Relaxed surfaces of CuN4In4 (P-6m2)

Miller indices refer to the conventional cell with roughly a = 3.5 Å, c = 13.6 Å. A slab's termination, or an adsorbate's site, needn't be the most stable one. Unless it was free, the lattice is the bulk crystal's, which may come from another functional.

A (0001) slab (1 Cu, 4 In and 4 N atoms), relaxed in r2SCAN:
9
Lattice="3.5808 0 0 -1.7904 3.1011 0 0 0 24.8059" pbc="T T F"
In 0 0 7.254
N 0 2.067 7.762
In 0 2.067 10.064
N 0 0 10.543
Cu 0 0 12.403
N 0 0 14.263
In 0 2.067 14.742
N 0 2.067 17.044
In 0 0 17.552

A (0001) slab (3 Cu, 12 In and 12 N atoms, net moment 1 μB), relaxed in r2SCAN:
27
Lattice="6.2021 0 0 3.1011 5.3712 0 0 0 24.8059" pbc="T T F"
In 3.098 1.796 6.84
In 6.199 0.006 7.469
In 6.199 3.586 7.68
N 2.08 0.075 7.802
N 5.097 1.776 7.802
N 2.116 3.538 7.802
In 2.069 0.096 10.073
In 5.084 1.755 10.073
In 2.14 3.537 10.073
N 6.199 3.586 10.286
N 6.199 0.006 10.538
N 3.098 1.796 10.781
Cu 6.199 3.586 12.161
Cu 6.199 0.006 12.397
Cu 3.098 1.796 12.633
N 6.199 3.586 14.013
N 6.199 0.006 14.256
N 3.098 1.796 14.509
In 5.241 1.845 14.721
In 8.185 3.627 14.721
In 5.17 5.287 14.721
N 5.217 1.845 16.992
N 8.198 3.607 16.992
N 5.181 5.308 16.992
In 3.098 1.796 17.114
In 6.199 0.006 17.325
In 6.199 3.586 17.954
